Relaxed structures from a DFT study of a Si dangling bond (backed by two Si and one O) near the interface of HfO2/SiO2 on Si(001)

They can include metastable forms and reference structures, such as a clean host or a free molecule. Learned potentials proposed many of the starting structures, and made any amorphous part.

A reaction's end (FH5Hf33O131Si122), relaxed in HSE06:
292
Lattice="10.8885 0 0 0 10.8885 0 1.0762 -0.3654 37.9438" pbc="T T T"
O 2.879 2.709 0.158
O 8.345 8.097 0.213
Si 4.052 3.837 0.285
Si 9.483 9.255 0.258
Si 1.616 1.714 0.42
Si 2.028 7.046 0.367
Si 4.13 9.38 0.422
Si 7.221 6.963 0.496
Si 7.529 1.786 0.573
Si 9.199 3.561 0.617
Si 0.268 8.14 1.537
Si 2.852 0.041 1.617
Si 8.508 0.006 1.708
Si 5.696 2.772 1.655
Si 3.051 5.453 1.707
Si 5.658 8.186 1.743
Si 8.329 5.375 1.795
Si 0.126 2.75 1.852
Si 4.298 1.367 2.973
Si 9.812 6.784 2.986
Si 1.555 9.519 2.995
Si 7.062 9.562 3.041
Si 1.589 4.147 3.059
Si 4.368 6.788 3.119
Si 9.81 1.278 3.186
Si 6.952 4.093 3.156
Si 5.659 0.017 4.373
Si 2.957 2.731 4.365
Si 8.379 2.694 4.427
Si 0.243 5.479 4.425
Si 2.942 8.176 4.375
Si 8.434 8.155 4.357
Si 5.672 5.457 4.528
Si 0.285 10.825 4.487
Si 4.317 9.53 5.748
Si 1.638 1.363 5.775
Si 7.012 1.351 5.768
Si 4.28 4.069 5.792
Si 9.767 4.08 5.758
Si 1.599 6.831 5.767
Si 7.09 6.827 5.792
Si 9.764 9.484 5.785
Si 2.986 0.008 7.141
Si 8.392 -0.014 7.099
Si 0.248 2.72 7.116
Si 5.67 2.718 7.121
Si 8.43 5.439 7.144
Si 2.94 5.461 7.121
Si 0.239 8.144 7.145
Si 5.695 8.183 7.123
Si 4.351 1.367 8.507
Si 9.752 1.35 8.455
Si 1.597 4.103 8.479
Si 7.038 4.07 8.472
Si 4.327 6.8 8.472
Si 9.78 6.795 8.521
Si 1.606 9.515 8.473
Si 7.059 9.538 8.492
Si 11.093 -0.037 9.798
Si 8.384 2.696 9.829
Si 2.996 2.772 9.82
Si 5.69 5.436 9.828
Si 2.987 8.175 9.836
Si 5.728 0.017 9.858
Si 11.135 5.432 9.87
Si 8.406 8.169 9.859
Si 1.603 1.353 11.041
Si 4.372 4.096 11.243
Si 9.72 4.069 11.175
Si 1.624 6.817 11.195
Si 7.024 6.804 11.192
Si 4.387 9.527 11.187
Si 9.748 9.531 11.245
Si 7.069 1.351 11.271
Si 2.998 0.074 12.395
Si 11.1 2.623 12.392
Si 8.37 5.45 12.546
Si 5.729 2.727 12.643
Si 3.023 5.512 12.559
Si 5.723 8.169 12.606
Si 11.142 8.166 12.558
Si 8.374 -0.047 12.679
Si 1.591 4.017 13.622
Si 1.7 9.588 13.745
Si 4.325 1.308 13.908
Si 9.831 1.315 13.915
Si 9.754 6.808 13.898
Si 7.065 4.121 14.021
Si 4.302 6.904 14.021
Si 7.045 9.468 14.128
Si 2.673 2.532 15.026
Si 11.025 5.181 14.967
Si 0.613 0.188 15.16
Si 8.807 2.986 15.169
Si 3.333 8.753 15.189
Si 5.137 10.388 15.204
Si 5.896 5.768 15.301
Si 8.281 7.84 15.442
O 1.611 1.41 15.544
O 9.943 4.103 15.617
O 7.103 6.765 15.771
O 1.204 5.872 15.998
O 3.058 3.325 16.387
O 8.271 2.217 16.507
H 5.412 -0.079 16.607
O 11.329 10.33 16.626
O 5.128 5.42 16.695
O 2.572 8.662 16.683
H 0.876 6.273 16.804
O 8.984 8.111 16.918
Si 1.387 9.377 17.532
O 6.498 3.559 17.804
Si 2.606 3.372 17.934
Si 7.898 2.768 17.98
O 10.176 5.982 17.976
O 1.095 3.964 18.144
Si 5.331 4.639 18.084
Si 9.839 7.56 18.19
O 11.29 8.297 18.219
O 2.687 1.871 18.525
O 9.229 3.579 18.466
O 3.855 4.179 18.604
Si 10.537 4.537 18.667
O 2.189 10.18 18.748
O 7.51 1.59 18.981
H 3.519 9.374 19.209
O 5.958 5.539 19.27
F 4.327 8.863 19.412
Si 2.134 0.763 19.537
O 9.052 7.788 19.601
O 0.601 1.177 19.852
O 6.697 10.163 19.946
Si 7.559 0.607 20.25
O 10.691 4.795 20.235
O 9.149 0.293 20.432
Si 6.323 5.193 20.809
O 2.991 0.608 20.876
Si 10.42 1.042 21.042
O 7.768 4.56 21.122
Hf 5.857 8.841 21.14
Si 9.124 8.019 21.214
O 5.214 4.162 21.421
O 6.254 6.67 21.488
O 7.092 1.262 21.639
O 3.202 5.78 21.69
O 10.258 8.98 21.68
Hf 9.669 4.488 21.839
O 10.063 2.438 21.858
O 7.724 8.554 21.929
O 9.25 6.601 22.047
O 1.522 7.74 22.144
O 4.128 8.244 22.059
O 2.794 3.163 22.176
Si 3.836 4.378 22.201
O 11.073 0.307 22.327
Si 2.96 7.188 22.428
O 5.387 10.276 22.519
Hf 3.107 1.049 22.823
Hf 0.657 9.256 23.147
O 11.239 4.835 23.154
Hf 7.499 6.658 23.29
O 2.549 9.983 23.296
Hf 6.548 0.859 23.497
O 4.865 1.957 23.562
O 1.557 1.847 23.754
O 6.431 5.019 23.826
Hf 10.412 1.566 23.944
O 3.805 4.598 23.857
O 8.816 4.879 23.925
O 8.387 2.01 23.987
O 3.274 7.179 24.091
O 5.838 7.592 24.108
Hf 4.436 9.178 24.087
Hf 1.801 3.856 24.194
Hf 10.37 6.053 24.727
O 11.414 7.842 24.666
O 10.597 10.633 24.725
O 8.664 7.443 24.765
O 6.191 10.163 24.858
O 3.677 0.37 25.048
Hf 7.471 3.621 25.011
Hf 5.004 5.911 25.014
O 10.962 3.08 25.265
O 6.548 1.683 25.507
O 1.318 5.497 25.474
Hf 4.508 2.204 25.706
O 2.684 3.026 25.904
O 5.557 4.011 25.937
Hf 2.119 7.326 26.013
O 3.668 8.795 25.998
O 6.662 6.265 26.352
O 3.713 6.03 26.525
O 8.575 9.773 26.507
O 9.727 6.003 26.599
Hf 6.792 -0.234 26.728
O 1.424 0.781 26.848
Hf 8.257 7.585 26.771
Hf 10.493 10.435 26.786
O 7.952 3.755 26.911
O 1.246 9.13 26.867
Hf 2.99 10.479 26.891
O 9.901 1.461 27.045
Hf 0.909 2.72 27.166
O 4.667 0.899 27.334
O 6.467 8.838 27.552
Hf 6.483 4.919 27.913
O 9.944 7.937 28.009
O 1.915 6.914 28.077
O 7.23 1.141 28.168
O 10.352 3.921 28.201
O 2.208 3.799 28.329
Hf 8.841 2.501 28.376
O 4.88 3.68 28.479
Hf 3.348 5.481 28.503
O 7.993 6.178 28.561
Hf 9.924 5.867 28.742
O 5.19 6.405 28.856
O 2.748 9.727 28.857
O 10.591 10.334 28.866
Hf 11.691 8.517 28.968
Hf 5.57 1.874 29.204
O 0.9 1.873 29.36
O 7.273 3.463 29.414
Hf 5.746 8.347 29.387
O 5.375 10.495 29.652
O 3.702 1.51 29.897
O 11.031 6.946 30.108
Hf 2.336 2.977 30.206
O 9.242 1.867 30.264
O 2.872 5.108 30.387
O 7.357 8.236 30.374
Hf 3.572 10.369 30.516
Hf 10.869 0.49 30.578
O 9.525 4.639 30.769
O 4.39 8.489 30.891
O 0.895 9.362 30.874
O 5.838 2.482 31.247
Hf 7.91 3.238 31.4
O 1.923 0.849 31.608
O 1.051 3.683 31.673
Si 7.701 8.415 31.939
Si 10.57 4.492 31.979
O 3.501 3.389 32.065
O 7.06 4.918 32.097
Hf 11.149 7.864 32.132
O 9.16 7.854 32.191
O 9.868 0.095 32.276
O 2.389 7.211 32.258
O 7.453 9.956 32.334
Si 4.815 2.591 32.515
Hf 2.505 5.186 32.465
O 7.811 1.71 32.642
O 11.231 5.814 32.613
O 3.191 9.839 32.696
O 6.5 7.59 32.755
Si 8.404 0.25 32.932
O 4.23 1.116 32.884
Si 2.723 0.471 32.994
O 4.726 5.956 32.956
Hf 4.047 7.956 32.954
O 9.777 3.589 33.1
Si 6.374 5.943 33.102
O 5.423 3.293 33.854
O 11.179 8.704 33.93
O 1.911 0.778 34.319
O 2.434 5.213 34.425
O 7.187 5.846 34.514
O 8.268 0.067 34.556
Si 9.989 3.432 34.755
O 3.414 7.63 34.815
O 11.512 2.876 35.106
O 3.486 2.516 35.346
O 8.799 2.499 35.278
O 9.627 4.902 35.308
O 9.262 7.454 35.255
Si 5.111 2.776 35.382
Si 2.448 6.466 35.441
Si 10.754 8.131 35.365
O 6.205 1.56 35.526
Si 1.956 1.939 35.459
Si 8.482 6.055 35.484
Si 7.817 1.237 35.571
O 11.831 6.988 35.738
O 5.441 3.78 36.625
O 10.805 9.212 36.608
O 1.88 1.242 36.919
O 2.882 5.902 36.903
O 7.862 5.998 36.983
O 8.156 0.781 37.073
H 10.754 3.617 37.23
H 5.854 9.588 37.157
O 4.123 7.884 37.894

A reaction's end (FH3Hf33O130Si122), relaxed in HSE06:
289
Lattice="10.8885 0 0 0 10.8885 0 1.0762 -0.3654 37.9438" pbc="T T T"
O 2.862 2.718 0.162
O 8.325 8.109 0.217
Si 4.038 3.843 0.292
Si 9.469 9.261 0.266
Si 1.601 1.722 0.424
Si 2.01 7.049 0.372
Si 4.109 9.386 0.427
Si 7.206 6.97 0.5
Si 7.514 1.793 0.578
Si 9.181 3.568 0.622
Si 0.249 8.142 1.543
Si 2.832 0.047 1.622
Si 8.489 0.012 1.714
Si 5.678 2.775 1.66
Si 3.032 5.458 1.714
Si 5.638 8.19 1.746
Si 8.31 5.381 1.801
Si 0.107 2.756 1.856
Si 4.276 1.373 2.979
Si 9.79 6.79 2.994
Si 1.532 9.525 2.999
Si 7.039 9.568 3.045
Si 1.566 4.154 3.065
Si 4.346 6.796 3.125
Si 9.788 1.287 3.191
Si 6.929 4.1 3.159
Si 5.634 0.021 4.379
Si 2.932 2.735 4.371
Si 8.354 2.701 4.432
Si 0.218 5.484 4.432
Si 2.917 8.183 4.38
Si 8.409 8.161 4.363
Si 5.647 5.462 4.532
Si 0.26 10.83 4.491
Si 1.61 1.368 5.78
Si 6.985 1.358 5.773
Si 4.253 4.076 5.796
Si 9.738 4.086 5.764
Si 1.571 6.84 5.773
Si 7.062 6.832 5.797
Si 4.289 9.537 5.755
Si 9.737 9.492 5.789
Si 2.956 0.013 7.148
Si 8.364 -0.008 7.103
Si 0.217 2.724 7.12
Si 5.64 2.724 7.128
Si 2.912 5.468 7.124
Si 5.665 8.187 7.127
Si 8.398 5.444 7.151
Si 0.209 8.152 7.152
Si 4.318 1.374 8.513
Si 9.719 1.357 8.461
Si 1.565 4.11 8.479
Si 7.003 4.077 8.482
Si 4.296 6.806 8.478
Si 9.747 6.803 8.526
Si 1.574 9.522 8.484
Si 7.029 9.544 8.492
Si 11.059 -0.027 9.807
Si 8.349 2.701 9.836
Si 2.959 2.78 9.823
Si 5.652 5.441 9.839
Si 2.955 8.178 9.844
Si 5.696 0.019 9.858
Si 11.102 5.438 9.87
Si 8.37 8.175 9.862
Si 1.566 1.369 11.05
Si 9.687 4.078 11.176
Si 1.588 6.817 11.201
Si 6.985 6.814 11.2
Si 4.357 9.53 11.189
Si 9.709 9.538 11.247
Si 7.029 1.354 11.274
Si 4.325 4.102 11.253
Si 2.968 0.082 12.389
Si 11.059 2.638 12.404
Si 8.334 5.458 12.544
Si 5.681 2.726 12.643
Si 2.977 5.514 12.582
Si 5.682 8.173 12.62
Si 11.111 8.175 12.554
Si 8.332 -0.042 12.682
Si 1.549 4.016 13.662
Si 1.67 9.6 13.731
Si 4.281 1.309 13.917
Si 9.788 1.322 13.914
Si 9.71 6.832 13.894
Si 7.019 4.125 14.007
Si 4.255 6.913 14.04
Si 7.005 9.475 14.138
Si 10.933 5.179 14.962
Si 0.56 0.177 15.147
Si 2.623 2.511 15.055
Si 8.739 2.981 15.165
Si 3.28 8.77 15.208
Si 5.096 10.392 15.214
Si 5.856 5.761 15.3
Si 8.238 7.847 15.456
O 1.565 1.386 15.579
O 9.869 4.106 15.62
O 7.06 6.765 15.749
F 0.945 5.907 16.069
O 3.027 3.333 16.392
O 8.188 2.223 16.499
O 11.206 10.248 16.548
H 5.375 -0.067 16.615
O 5.132 5.387 16.707
O 2.509 8.681 16.681
O 8.914 8.097 16.937
Si 1.291 9.368 17.525
Si 2.575 3.392 17.944
O 6.47 3.536 17.908
Si 7.867 2.726 18.003
O 10.011 5.926 18.006
O 1.058 3.981 18.093
Si 5.312 4.641 18.118
Si 9.792 7.517 18.188
O 11.228 8.257 18.21
O 9.222 3.49 18.489
O 2.662 1.906 18.55
O 3.821 4.21 18.614
Si 10.498 4.513 18.65
O 1.957 10.271 18.689
O 7.481 1.495 18.948
O 5.936 5.568 19.289
Si 2.058 0.774 19.512
O 9.02 7.778 19.621
O 11.444 1.282 19.886
O 6.662 10.088 19.973
Si 7.531 0.556 20.248
O 10.708 4.751 20.222
O 9.122 0.266 20.458
Si 6.371 5.199 20.806
O 2.925 0.613 20.858
Si 10.387 1.045 21.056
O 7.81 4.546 21.093
Si 9.191 8.004 21.22
Hf 5.989 8.811 21.295
O 5.264 4.178 21.441
O 6.363 6.673 21.501
O 7.061 1.228 21.63
O 10.347 8.961 21.625
O 3.239 5.783 21.675
Hf 9.703 4.48 21.828
O 10.029 2.428 21.898
O 4.145 8.251 21.885
O 7.842 8.571 22.036
O 9.305 6.589 22.064
O 2.838 3.173 22.176
Si 3.874 4.393 22.2
O 1.55 7.728 22.156
O 11.047 0.298 22.335
Si 3.009 7.212 22.376
O 5.411 10.275 22.576
Hf 3.125 1.06 22.771
Hf 0.693 9.257 23.134
O 11.267 4.824 23.154
Hf 7.569 6.653 23.323
O 2.591 9.983 23.283
Hf 6.571 0.868 23.521
O 4.88 1.953 23.572
O 1.578 1.842 23.726
O 6.461 5.029 23.83
O 3.831 4.623 23.854
O 8.845 4.886 23.947
Hf 10.43 1.565 23.95
O 8.398 2.004 24.002
O 3.341 7.233 24.048
O 5.873 7.627 24.047
Hf 4.438 9.216 24.127
Hf 1.834 3.851 24.181
Hf 10.416 6.053 24.731
O 11.454 7.849 24.665
O 10.633 10.634 24.736
O 8.718 7.457 24.783
O 6.214 10.175 24.892
Hf 7.491 3.627 25.018
Hf 5.034 5.938 24.994
O 3.706 0.349 25.073
O 10.996 3.083 25.263
O 6.565 1.697 25.525
O 1.366 5.504 25.459
Hf 4.528 2.206 25.707
O 2.705 3.026 25.896
O 5.576 4.026 25.936
Hf 2.149 7.335 26.013
O 3.702 8.793 26.028
O 6.69 6.287 26.334
O 3.746 6.044 26.512
O 8.605 9.783 26.521
O 9.778 6.014 26.608
Hf 6.823 -0.227 26.753
Hf 8.295 7.597 26.783
Hf 10.523 10.446 26.791
O 1.453 0.79 26.862
O 7.977 3.77 26.914
O 1.276 9.139 26.876
Hf 3.016 10.488 26.915
O 9.924 1.473 27.048
Hf 0.931 2.728 27.163
O 4.686 0.919 27.351
O 6.5 8.844 27.565
Hf 6.503 4.935 27.901
O 9.969 7.948 28.023
O 1.936 6.918 28.069
O 7.254 1.156 28.182
O 10.379 3.93 28.205
O 2.234 3.802 28.324
Hf 8.866 2.514 28.383
O 4.902 3.699 28.476
Hf 3.372 5.485 28.496
O 8.019 6.189 28.55
Hf 9.951 5.874 28.748
O 5.211 6.416 28.849
O 2.769 9.731 28.878
O 10.617 10.343 28.87
Hf 0.827 8.526 28.977
Hf 5.589 1.896 29.204
O 0.917 1.884 29.364
O 7.292 3.48 29.414
Hf 5.764 8.353 29.394
O 5.398 10.503 29.654
O 3.723 1.524 29.903
O 11.06 6.95 30.113
Hf 2.351 2.987 30.206
O 9.261 1.882 30.27
O 2.89 5.12 30.38
O 7.373 8.232 30.381
Hf 3.603 10.383 30.528
Hf 10.888 0.498 30.584
O 9.54 4.655 30.768
O 4.414 8.501 30.903
O 0.901 9.371 30.884
O 5.852 2.501 31.249
Hf 7.924 3.252 31.402
O 1.938 0.858 31.61
O 1.064 3.698 31.671
Si 7.714 8.421 31.946
Si 10.584 4.505 31.98
O 3.512 3.401 32.064
O 7.073 4.931 32.098
Hf 11.161 7.875 32.141
O 9.173 7.859 32.197
O 9.879 0.108 32.28
O 2.402 7.225 32.262
O 7.467 9.964 32.331
Si 4.826 2.605 32.516
Hf 2.518 5.2 32.462
O 7.819 1.72 32.639
O 11.244 5.824 32.618
O 3.207 9.851 32.704
O 6.513 7.6 32.765
Si 8.414 0.26 32.932
O 4.243 1.128 32.882
Si 2.735 0.483 32.998
O 4.736 5.966 32.955
Hf 4.059 7.967 32.964
O 9.785 3.6 33.097
Si 6.384 5.952 33.105
O 5.427 3.308 33.858
O 11.184 8.716 33.938
O 1.918 0.788 34.319
O 2.443 5.222 34.423
O 7.19 5.85 34.519
O 8.269 0.077 34.555
Si 9.992 3.441 34.754
O 3.421 7.635 34.821
O 11.514 2.886 35.106
O 3.488 2.524 35.348
O 8.801 2.508 35.274
O 9.631 4.91 35.309
O 9.264 7.46 35.259
Si 5.112 2.786 35.385
Si 2.451 6.471 35.443
Si 10.756 8.138 35.371
O 6.207 1.571 35.525
Si 1.957 1.949 35.46
Si 8.484 6.062 35.489
Si 7.818 1.247 35.569
O 11.834 6.994 35.737
O 5.435 3.786 36.633
O 10.802 9.216 36.616
O 1.873 1.251 36.919
O 2.876 5.904 36.906
O 7.859 6.002 36.985
O 8.152 0.792 37.072
H 10.734 3.623 37.234
H 5.832 9.594 37.161
O 4.1 7.892 37.901
